Relaxed structures from a DFT study of C on Si's site near the interface of SiO2 on 4H-SiC(1-100)

They can include metastable forms and reference structures, such as a clean host or a free molecule. Learned potentials proposed many of the starting structures, and made any amorphous part.

A periodic cell (C81H4O69Si111, charge -2), relaxed in r2SCAN:
265
Lattice="12.3112 0 0 0 10.0772 0 -0.1149 0.7693 25.09" pbc="T T T"
Si 7.618 5.158 0.191
Si 4.52 5.269 0.182
C 7.754 7.064 0.209
C 1.481 7.174 0.241
C 4.597 7.184 0.153
H 3.023 10.024 0.184
Si 1.47 5.283 0.324
Si 10.742 5.135 0.362
C 10.736 7.027 0.38
Si 6.086 2.683 1.149
Si 3.017 2.773 1.135
C 9.144 4.531 1.131
C 6.067 4.568 1.052
Si 3.046 7.755 1.143
Si 6.152 7.765 1.066
Si 12.287 2.64 1.172
Si 9.176 2.686 1.236
C 12.293 4.527 1.18
C 3.026 4.668 1.188
Si 9.205 7.749 1.21
Si 12.273 7.751 1.2
C 3.03 9.622 1.206
C 6.149 9.647 1.163
C 9.181 9.644 1.183
C 12.226 9.629 1.2
Si 4.575 0.195 2.044
C 1.52 2.079 2.039
C 4.541 2.094 2.012
Si 1.489 0.185 2.064
Si 7.648 0.179 2.097
Si 10.713 0.175 2.111
C 7.622 2.077 2.069
C 10.734 2.071 2.076
Si 6.101 5.208 2.889
Si 9.172 5.202 2.93
C 3.042 7.13 2.923
C 6.133 7.108 2.856
C 12.277 7.092 2.95
Si 3.035 5.242 2.962
Si 12.275 5.191 2.965
C 9.197 7.098 2.952
Si 1.502 2.697 3.837
Si 4.559 2.701 3.819
Si 7.643 2.693 3.841
C 1.504 4.588 3.85
C 4.576 4.593 3.813
C 7.635 4.582 3.804
C 10.72 4.578 3.821
Si 1.502 7.74 3.846
Si 4.587 7.746 3.803
Si 7.65 7.726 3.824
C 1.486 9.627 3.834
C 4.57 9.634 3.821
C 7.643 9.613 3.836
Si 10.733 2.689 3.851
Si 10.737 7.722 3.856
C 10.723 9.609 3.855
Si 3.021 0.178 4.745
Si 6.106 0.175 4.725
Si 9.18 0.162 4.736
C 3.033 2.076 4.716
C 6.102 2.071 4.696
C 9.188 2.062 4.715
C 12.274 2.071 4.72
Si 12.264 0.171 4.753
Si 1.495 5.22 5.638
Si 4.578 5.223 5.604
Si 7.654 5.211 5.602
Si 10.731 5.211 5.616
C 1.5 7.112 5.617
C 4.578 7.12 5.583
C 7.65 7.101 5.587
C 10.736 7.101 5.615
Si 3.029 2.699 6.503
Si 6.119 2.692 6.477
Si 9.211 2.677 6.508
Si 12.263 2.689 6.512
C 3.044 4.595 6.511
C 6.113 4.581 6.471
C 9.199 4.565 6.482
C 12.262 4.582 6.507
Si 3.035 7.749 6.513
Si 6.119 7.739 6.487
Si 9.191 7.726 6.506
Si 12.267 7.737 6.53
C 3.003 9.635 6.53
C 6.102 9.624 6.485
C 9.175 9.611 6.468
C 12.259 9.618 6.507
C 4.583 2.075 7.338
C 10.744 2.048 7.392
C 1.487 2.082 7.386
C 7.657 2.062 7.356
Si 7.656 10.238 7.38
Si 10.714 10.216 7.43
Si 4.563 10.254 7.394
Si 1.436 10.265 7.476
Si 6.126 5.223 8.247
C 6.129 7.111 8.248
Si 3.045 5.24 8.307
Si 9.223 5.181 8.28
Si 12.259 5.214 8.307
C 3.035 7.146 8.294
C 9.195 7.06 8.261
C 12.262 7.104 8.3
Si 4.61 2.711 9.097
Si 7.682 2.684 9.135
C 7.658 4.571 9.104
Si 7.676 7.739 9.146
C 7.638 9.62 9.146
C 10.62 9.575 9.084
Si 10.816 2.561 9.225
Si 1.519 2.69 9.173
C 10.757 4.524 9.228
C 1.493 4.585 9.167
C 4.614 4.603 9.173
Si 1.468 7.808 9.19
Si 4.61 7.756 9.157
Si 10.709 7.792 9.168
C 4.568 9.63 9.151
C 1.419 9.707 9.296
C 3.097 2.072 9.935
C 9.201 2.043 10.025
C 6.123 2.067 9.968
Si 9.24 10.226 10.002
Si 6.113 10.254 9.999
Si 2.998 10.263 10.087
C 0.13 1.928 10.198
C 0.679 0.445 10.503
Si 7.665 5.23 10.846
Si 1.498 5.251 10.926
C 1.541 7.135 10.94
C 4.68 7.115 10.935
C 7.692 7.126 10.937
Si 4.664 5.229 10.989
Si 10.74 5.25 11.008
C 10.724 7.139 10.973
Si 3.057 2.713 11.63
Si 6.089 2.671 11.718
Si -0.016 7.828 11.744
C 0.047 9.696 11.749
Si 9.235 2.675 11.778
C 3.056 4.603 11.758
C 9.142 4.554 11.768
Si 3.135 7.714 11.79
Si 6.191 7.806 11.828
C 3.142 9.557 11.831
C 6.161 9.678 11.774
C 9.236 9.682 11.813
Si 0.04 2.751 11.948
C 6.226 4.548 11.865
C -0.025 4.659 11.933
Si 9.205 7.814 11.855
C 4.546 2.099 12.612
C 7.631 2.113 12.63
Si 1.596 10.277 12.578
C 1.655 2.078 12.692
C 10.762 2.09 12.697
Si 4.625 10.276 12.679
Si 7.688 10.324 12.653
Si 10.819 10.296 12.668
O 8.723 4.93 13.151
O 3.316 6.934 13.246
O -0.053 7.17 13.27
Si 7.18 4.437 13.516
Si 3.007 5.348 13.456
O 6.402 7.494 13.466
O 8.997 7.549 13.499
Si 0.1 5.574 13.583
H 10.669 2.432 13.736
O 7.336 2.828 13.893
O 2.161 2.548 14.002
Si 3.8 2.791 14.135
H 4.687 9.849 14.095
O 1.571 5.291 14.194
O 7.649 9.723 14.182
O 1.753 9.765 14.174
O 4.022 4.425 14.35
Si 7.686 8.095 14.312
O 10.892 9.798 14.259
O 11.404 5.182 14.799
O 6.679 5.11 14.873
O 4.27 2.108 15.506
Si 1.791 9.055 15.597
O 2.822 7.789 15.725
Si 11.225 9.439 15.796
O 7.682 7.822 15.918
O 0.274 8.558 15.946
Si 11.362 4.746 16.345
O 11.034 3.162 16.441
Si 6.128 5.19 16.378
O 5.1 6.445 16.45
O 9.987 8.734 16.557
O 11.53 0.676 16.687
O 2.307 10.139 16.722
Si 4.005 7.563 16.808
Si 4.228 2.869 16.925
O 5.506 3.831 17.009
O 2.975 3.883 17.087
O 0.473 4.975 17.135
O 10.153 5.503 17.092
O 4.647 9.056 17.108
Si 8.545 8.388 17.199
O 7.434 5.322 17.282
Si 11.709 2.063 17.414
O 0.941 2.46 17.702
Si 3.596 10.183 17.704
Si 1.55 3.959 17.817
O 7.801 9.669 17.936
O 4.184 1.604 17.951
Si 8.823 5.584 18.004
O 3.265 7.125 18.197
O 8.719 7.197 18.331
O 11.038 2.115 18.886
O 8.913 4.404 19.145
O 3.177 9.619 19.176
O 1.836 4.359 19.361
Si 3.331 8.039 19.533
Si 8.021 10.222 19.475
O 9.59 9.808 19.625
O 7.894 1.81 19.759
O 4.809 7.798 20.14
Si 8.571 3.275 20.291
O 11.691 8.166 20.344
O 7.009 9.334 20.449
Si 11.289 2.162 20.485
O 2.082 7.622 20.451
Si 10.672 9.385 20.743
Si 1.216 4.348 20.851
O 11.542 0.653 21.032
O 0.209 3.087 20.963
O 0.394 5.744 21.045
O 9.92 2.805 21.061
Si 0.614 7.353 21.06
Si 6.105 8.087 21.057
O 6.931 6.692 21.229
O 7.791 4.195 21.42
O 2.428 4.145 21.942
O 9.68 8.986 21.948
Si 7.799 5.662 22.155
O 9.24 6.439 22.335
O 5.485 8.354 22.522
O 0.619 7.896 22.568
Si 9.375 7.899 23.073
O 2.926 8.959 23.115
Si 2.729 4.504 23.497
Si 4.464 8.924 23.62
O 7.31 5.475 23.702
Si 1.396 8.784 23.656
O 0.753 10.296 23.687
O 4.95 10.493 23.737
O 4.081 5.414 23.753
O 7.63 0.893 23.866
O 10.481 0.864 23.895
O 1.444 5.418 23.906
O 7.995 8.238 23.902
H 10.684 5.495 24.038
O 10.652 8.121 24.05
Si 11.97 1.028 24.579
Si 6.154 1.111 24.568
Si 9.056 1.196 24.614
O 2.845 3.255 24.568
O -0.102 2.647 24.772
O 5.943 2.721 24.751
O 9.068 2.819 24.817

A periodic cell (C81H4O69Si111, charge -1, net moment 1 μB), relaxed in r2SCAN:
265
Lattice="12.3112 0 0 0 10.0772 0 -0.1149 0.7693 25.09" pbc="T T T"
Si 7.629 5.165 0.192
Si 4.535 5.274 0.181
C 7.767 7.071 0.216
C 1.497 7.18 0.245
C 4.615 7.19 0.16
H 3.048 10.032 0.191
Si 1.485 5.289 0.323
Si 10.755 5.142 0.359
C 10.749 7.035 0.379
Si 3.034 2.78 1.134
C 9.158 4.54 1.134
C 6.083 4.574 1.059
Si 3.064 7.761 1.142
Si 6.17 7.771 1.072
Si 12.302 2.648 1.173
Si 6.104 2.69 1.156
Si 9.192 2.696 1.241
C -0.005 4.534 1.182
C 3.042 4.674 1.191
Si 9.221 7.757 1.212
Si 12.288 7.758 1.196
C 3.052 9.629 1.213
C 12.242 9.636 1.206
C 6.175 9.654 1.184
C 9.2 9.652 1.196
Si 4.597 0.202 2.049
C 1.536 2.085 2.041
C 4.558 2.101 2.018
Si 1.507 0.192 2.061
Si 7.675 0.189 2.117
Si 10.731 0.184 2.116
C 7.642 2.085 2.083
C 10.75 2.079 2.084
Si 6.118 5.216 2.89
Si 9.187 5.21 2.929
C 3.062 7.137 2.927
C 6.156 7.117 2.866
Si 3.053 5.248 2.96
Si 12.29 5.198 2.962
C 9.215 7.107 2.958
C 12.293 7.1 2.952
Si 1.519 2.704 3.833
Si 4.576 2.708 3.818
Si 7.661 2.704 3.849
C 1.519 4.594 3.849
C 4.593 4.599 3.815
C 7.652 4.593 3.812
C 10.734 4.589 3.824
Si 1.521 7.745 3.84
Si 7.673 7.735 3.831
Si 4.609 7.752 3.803
C 1.506 9.633 3.836
C 4.597 9.641 3.831
Si 10.75 2.701 3.852
Si 10.755 7.73 3.853
C 7.681 9.624 3.874
C 10.745 9.619 3.869
Si 3.042 0.184 4.737
Si 6.131 0.186 4.734
Si 12.288 0.183 4.744
C -0.022 2.079 4.721
C 3.048 2.079 4.715
C 6.119 2.08 4.705
C 9.21 2.078 4.733
Si 9.223 0.181 4.772
Si 1.511 5.222 5.631
Si 4.592 5.226 5.599
Si 7.668 5.225 5.603
Si 10.743 5.221 5.613
C 1.519 7.117 5.616
C 4.603 7.125 5.584
C 7.676 7.119 5.603
C 10.752 7.112 5.619
Si -0.03 2.701 6.507
Si 3.037 2.7 6.497
Si 6.13 2.703 6.479
Si 9.225 2.7 6.518
C 3.058 4.593 6.503
C 6.126 4.592 6.475
C 9.21 4.592 6.492
C 12.274 4.589 6.502
Si -0.025 7.735 6.519
Si 3.06 7.744 6.503
Si 6.14 7.745 6.491
Si 9.219 7.745 6.513
C -0.025 9.623 6.507
C 3.028 9.632 6.525
C 6.137 9.633 6.502
C 9.243 9.632 6.55
C 4.592 2.076 7.338
C 1.495 2.078 7.379
C 7.671 2.078 7.365
C 10.762 2.086 7.417
Si 1.465 10.263 7.445
Si 4.584 10.259 7.378
Si 7.688 10.262 7.395
Si 10.804 10.267 7.465
Si 3.059 5.229 8.293
Si 6.127 5.222 8.251
Si 9.215 5.233 8.277
Si 12.267 5.212 8.296
C -0.033 7.093 8.286
C 3.072 7.121 8.275
C 6.15 7.119 8.258
C 9.215 7.124 8.277
Si 4.589 2.697 9.095
Si 7.681 2.701 9.138
C 1.513 4.605 9.144
C 7.661 4.591 9.107
C 4.571 9.616 9.137
Si 1.449 2.701 9.166
Si 10.804 2.715 9.228
C 4.613 4.589 9.176
C 10.717 4.62 9.209
Si 1.503 7.719 9.167
Si 4.621 7.733 9.152
Si 7.689 7.75 9.163
Si 10.755 7.727 9.202
C 7.716 9.633 9.16
C 1.341 9.6 9.251
C 10.929 9.609 9.27
C 3.046 2.043 9.916
C 6.116 2.067 9.965
C 9.213 2.077 10.029
Si 2.994 10.226 10.021
Si 6.134 10.262 10.006
C -0.008 2.258 10.126
C -0.018 9.763 10.055
Si 9.296 10.274 10.059
Si 1.483 5.221 10.921
Si 7.655 5.229 10.854
C 1.536 7.1 10.934
C 4.67 7.107 10.935
C 7.686 7.128 10.946
Si 4.649 5.213 10.989
Si 10.729 5.246 11.025
C 10.711 7.127 11.003
Si 3.029 2.691 11.609
C -0.011 9.616 11.644
Si 6.073 2.67 11.718
Si 9.224 2.68 11.797
C 3.037 4.577 11.751
C 9.127 4.554 11.781
Si 3.111 7.687 11.775
Si -0.017 7.752 11.774
Si 6.177 7.796 11.833
C 3.079 9.559 11.79
C 6.144 9.669 11.772
C 9.228 9.682 11.832
Si -0.011 2.763 11.885
C 6.212 4.544 11.868
Si 9.189 7.806 11.877
C -0.041 4.671 11.959
C 1.606 2.045 12.638
C 4.519 2.082 12.588
C 7.612 2.111 12.633
Si 1.535 10.225 12.585
Si 4.587 10.271 12.648
C 10.75 2.081 12.702
Si 7.664 10.326 12.669
Si 10.805 10.291 12.674
O 8.705 4.936 13.159
O 3.294 6.916 13.233
O -0.04 7.145 13.31
Si 7.164 4.437 13.526
Si 2.989 5.326 13.452
O 6.382 7.49 13.468
O 8.977 7.556 13.515
Si 0.092 5.543 13.612
H 10.684 2.423 13.743
O 7.316 2.825 13.894
O 2.128 2.48 13.957
Si 3.765 2.762 14.114
O 1.609 9.667 14.122
H 4.61 9.814 14.056
O 1.567 5.252 14.211
O 7.623 9.719 14.19
O 10.919 9.777 14.245
O 4.004 4.391 14.329
Si 7.658 8.09 14.329
O 11.387 5.153 14.812
O 6.669 5.111 14.879
O 4.226 2.083 15.485
Si 1.734 9.007 15.587
O 2.776 7.757 15.706
Si 11.196 9.427 15.805
O 7.639 7.818 15.93
O 0.229 8.523 15.971
Si 11.329 4.728 16.363
Si 6.101 5.178 16.382
O 5.058 6.422 16.42
O 11.002 3.144 16.454
O 9.938 8.736 16.531
O 2.283 10.136 16.64
O 11.511 0.664 16.683
Si 3.97 7.54 16.792
Si 4.193 2.855 16.904
O 5.481 3.805 16.978
O 2.947 3.876 17.067
O 10.109 5.493 17.08
O 4.606 9.039 17.062
O 0.439 4.961 17.152
Si 8.511 8.386 17.209
O 7.387 5.324 17.307
Si 11.691 2.049 17.422
O 0.927 2.444 17.69
Si 3.556 10.168 17.657
Si 1.53 3.946 17.819
O 4.144 1.585 17.92
O 7.781 9.671 17.943
Si 8.79 5.578 18.01
O 3.25 7.106 18.188
O 8.698 7.193 18.332
O 11.033 2.102 18.896
O 8.895 4.399 19.147
O 3.121 9.602 19.119
O 1.829 4.342 19.36
Si 3.314 8.036 19.517
Si 8.017 10.223 19.483
O 9.586 9.8 19.621
O 7.891 1.808 19.768
O 4.798 7.829 20.123
Si 8.563 3.273 20.301
O 2.078 7.619 20.449
O 11.685 8.162 20.357
Si 11.285 2.16 20.497
O 7.008 9.334 20.455
Si 10.666 9.384 20.746
Si 1.215 4.343 20.855
O 11.535 0.65 21.04
O 0.207 3.083 20.972
O 0.397 5.74 21.05
Si 6.096 8.089 21.049
O 9.917 2.81 21.066
Si 0.612 7.35 21.066
O 6.915 6.689 21.223
O 7.786 4.197 21.428
O 2.433 4.144 21.943
O 9.671 8.997 21.952
Si 7.79 5.667 22.153
O 9.23 6.449 22.334
O 5.483 8.354 22.517
O 0.63 7.896 22.575
Si 9.372 7.905 23.074
O 2.939 8.969 23.123
Si 2.741 4.506 23.495
Si 4.478 8.928 23.623
O 7.309 5.485 23.707
Si 1.409 8.789 23.655
O 0.766 10.3 23.693
O 4.094 5.418 23.755
O 4.972 10.492 23.756
O 7.649 0.896 23.878
O 10.495 0.868 23.905
O 1.458 5.421 23.909
O 7.996 8.248 23.911
H 10.694 5.499 24.036
O 10.653 8.125 24.049
Si 11.986 1.035 24.581
Si 6.175 1.114 24.58
Si 9.073 1.203 24.622
O 2.861 3.26 24.571
O -0.089 2.654 24.777
O 5.964 2.725 24.763
O 9.082 2.826 24.826

A periodic cell (C81H4O69Si111, charge -1, net moment 1 μB), relaxed in r2SCAN:
265
Lattice="12.3112 0 0 0 10.0772 0 -0.1149 0.7693 25.09" pbc="T T T"
Si 7.62 5.161 0.19
Si 4.522 5.272 0.179
C 7.756 7.067 0.209
C 1.483 7.177 0.242
C 4.599 7.187 0.155
H 3.025 10.027 0.185
Si 1.473 5.286 0.321
Si 10.744 5.138 0.359
C 10.738 7.031 0.38
Si 6.089 2.687 1.147
Si 3.02 2.777 1.132
C 9.147 4.535 1.132
C 6.07 4.572 1.053
Si 3.049 7.758 1.139
Si 6.154 7.768 1.062
Si 12.289 2.643 1.169
Si 9.178 2.69 1.234
C 12.295 4.53 1.18
C 3.029 4.671 1.189
Si 9.208 7.753 1.208
Si 12.276 7.754 1.196
C 3.033 9.625 1.207
C 9.184 9.648 1.185
C 12.228 9.632 1.2
C 6.152 9.651 1.165
Si 4.579 0.199 2.04
C 1.522 2.082 2.04
C 4.543 2.098 2.013
Si 1.491 0.189 2.059
Si 7.652 0.183 2.095
Si 10.716 0.179 2.108
C 7.625 2.08 2.071
C 10.737 2.074 2.078
Si 6.103 5.212 2.885
Si 9.175 5.205 2.926
C 3.044 7.133 2.924
C 6.136 7.112 2.858
Si 3.038 5.245 2.958
Si 12.277 5.195 2.961
C 9.2 7.102 2.954
C 12.28 7.096 2.95
Si 1.504 2.701 3.832
Si 4.562 2.705 3.814
Si 7.646 2.697 3.838
Si 10.735 2.694 3.847
C 4.578 4.596 3.814
C 7.638 4.586 3.805
C 10.722 4.583 3.822
Si 1.504 7.743 3.84
Si 4.59 7.749 3.798
Si 7.653 7.729 3.82
C 1.488 9.631 3.835
C 4.573 9.638 3.823
C 7.648 9.616 3.84
C 1.506 4.591 3.85
Si 10.74 7.726 3.851
C 10.727 9.614 3.858
Si 3.023 0.182 4.737
Si 6.11 0.179 4.72
Si 9.184 0.167 4.735
Si 12.267 0.176 4.748
C 3.035 2.08 4.716
C 6.104 2.074 4.697
C 9.192 2.067 4.718
C 12.275 2.075 4.721
Si 1.497 5.224 5.632
Si 4.58 5.226 5.599
Si 7.655 5.215 5.597
Si 10.732 5.216 5.611
C 1.502 7.116 5.617
C 4.58 7.123 5.584
C 7.653 7.106 5.589
C 10.738 7.106 5.616
Si 3.033 2.705 6.494
Si 6.121 2.696 6.472
Si 9.21 2.684 6.504
Si 12.264 2.697 6.505
C 3.045 4.6 6.512
C 6.114 4.585 6.471
C 9.201 4.572 6.484
C 12.263 4.589 6.508
Si 3.037 7.749 6.506
Si 6.122 7.74 6.482
Si 9.193 7.73 6.502
Si 12.27 7.739 6.524
C 3.006 9.636 6.531
C 6.107 9.627 6.485
C 9.181 9.616 6.476
C 12.264 9.622 6.513
C 4.583 2.078 7.34
C 1.489 2.087 7.38
C 7.659 2.066 7.358
C 10.746 2.058 7.396
Si 7.659 10.245 7.377
Si 10.718 10.225 7.426
Si 4.57 10.258 7.377
Si 1.444 10.277 7.457
Si 6.126 5.221 8.243
C 6.132 7.111 8.249
Si 3.042 5.236 8.304
Si 9.219 5.189 8.275
Si 12.26 5.217 8.302
C 3.033 7.148 8.295
C 9.198 7.069 8.264
C 12.265 7.112 8.301
Si 4.607 2.712 9.095
Si 7.678 2.689 9.131
C 7.657 4.576 9.105
Si 7.677 7.74 9.147
C 4.581 9.62 9.139
C 7.645 9.622 9.145
C 10.639 9.584 9.098
Si 10.796 2.594 9.213
Si 1.512 2.679 9.162
C 10.754 4.538 9.229
C 1.488 4.575 9.171
C 4.61 4.603 9.176
Si 4.614 7.74 9.153
Si 1.47 7.801 9.189
Si 10.709 7.787 9.168
C 1.405 9.732 9.315
C 3.087 2.06 9.938
C 6.12 2.068 9.968
C 9.201 2.05 10.027
Si 3.061 10.247 10.049
Si 9.238 10.234 10.007
Si 6.124 10.258 10
C 0.096 1.915 10.175
C 0.395 0.358 10.326
Si 7.663 5.233 10.847
Si 1.496 5.245 10.926
C 1.541 7.133 10.937
C 4.678 7.119 10.938
C 7.692 7.13 10.938
Si 4.663 5.228 10.991
Si 10.738 5.254 11.012
C 10.726 7.148 10.978
Si 3.058 2.714 11.632
Si 6.089 2.677 11.717
Si -0.01 7.821 11.739
C 0.074 9.726 11.714
Si 9.229 2.682 11.782
C 3.051 4.601 11.76
C 9.14 4.56 11.772
Si 3.13 7.713 11.786
Si 6.192 7.806 11.832
C 3.117 9.578 11.823
C 6.16 9.679 11.773
C 9.242 9.685 11.816
Si 0.028 2.744 11.95
C 6.224 4.551 11.866
C -0.027 4.655 11.932
Si 9.201 7.815 11.863
C 4.543 2.101 12.609
C 7.628 2.116 12.631
C 1.648 2.066 12.691
C 10.755 2.094 12.705
Si 1.604 10.247 12.676
Si 4.626 10.284 12.675
Si 7.688 10.327 12.66
Si 10.815 10.304 12.678
O 8.72 4.934 13.153
O 3.306 6.942 13.244
O -0.041 7.176 13.265
Si 7.177 4.442 13.522
Si 3.005 5.352 13.459
O 6.398 7.497 13.467
O 8.993 7.554 13.503
Si 0.097 5.574 13.589
H 10.666 2.442 13.743
O 7.331 2.83 13.892
O 2.161 2.531 13.993
Si 3.803 2.792 14.14
H 4.666 9.84 14.085
O 1.569 5.288 14.192
O 1.724 9.718 14.214
O 7.647 9.725 14.184
O 10.929 9.779 14.247
O 4.018 4.425 14.346
Si 7.68 8.095 14.322
O 11.4 5.188 14.799
O 6.668 5.113 14.872
O 4.264 2.102 15.505
O 2.812 7.756 15.745
Si 1.775 9.011 15.655
Si 11.219 9.433 15.805
O 7.669 7.823 15.923
O 0.253 8.527 15.972
O 11.038 3.163 16.436
Si 11.366 4.748 16.35
Si 6.134 5.18 16.388
O 5.099 6.429 16.461
O 9.964 8.75 16.544
O 11.544 0.681 16.663
O 2.298 10.115 16.742
Si 4.006 7.543 16.831
Si 4.231 2.86 16.931
O 5.517 3.813 17.004
O 2.984 3.879 17.086
O 0.485 4.975 17.124
O 10.162 5.508 17.099
O 4.641 9.042 17.107
Si 8.531 8.391 17.208
O 7.448 5.313 17.274
Si 11.714 2.063 17.41
O 0.947 2.459 17.689
Si 3.598 10.167 17.72
Si 1.557 3.958 17.817
O 4.184 1.59 17.948
O 7.789 9.669 17.942
Si 8.83 5.581 18.01
O 3.266 7.113 18.216
O 8.716 7.195 18.33
O 11.045 2.103 18.879
O 8.917 4.402 19.147
O 3.184 9.607 19.189
O 1.838 4.358 19.359
Si 8.021 10.222 19.483
Si 3.335 8.027 19.554
O 9.59 9.801 19.62
O 7.897 1.809 19.763
O 4.815 7.789 20.15
Si 8.576 3.272 20.296
O 11.689 8.158 20.344
Si 11.295 2.154 20.482
O 2.082 7.615 20.464
O 7.011 9.333 20.456
Si 10.672 9.379 20.741
Si 1.217 4.343 20.851
O 11.545 0.645 21.027
O 0.217 3.077 20.955
O 0.392 5.736 21.047
O 9.929 2.801 21.056
Si 0.609 7.345 21.066
Si 6.112 8.084 21.065
O 6.94 6.691 21.233
O 7.799 4.193 21.424
O 2.43 4.143 21.941
O 9.679 8.987 21.947
Si 7.806 5.659 22.158
O 9.246 6.438 22.343
O 5.491 8.352 22.529
O 0.614 7.894 22.573
Si 9.378 7.9 23.073
O 2.927 8.957 23.114
Si 2.732 4.504 23.494
Si 4.466 8.925 23.619
O 7.312 5.473 23.706
Si 1.397 8.785 23.652
O 0.756 10.298 23.688
O 4.95 10.494 23.741
O 4.084 5.415 23.754
O 7.632 0.895 23.868
O 10.484 0.866 23.895
O 1.447 5.418 23.906
O 7.998 8.241 23.904
H 10.687 5.495 24.037
O 10.653 8.127 24.052
Si 11.973 1.031 24.575
Si 6.155 1.113 24.566
Si 9.059 1.199 24.611
O 2.848 3.257 24.569
O -0.1 2.65 24.773
O 5.945 2.724 24.752
O 9.07 2.822 24.819
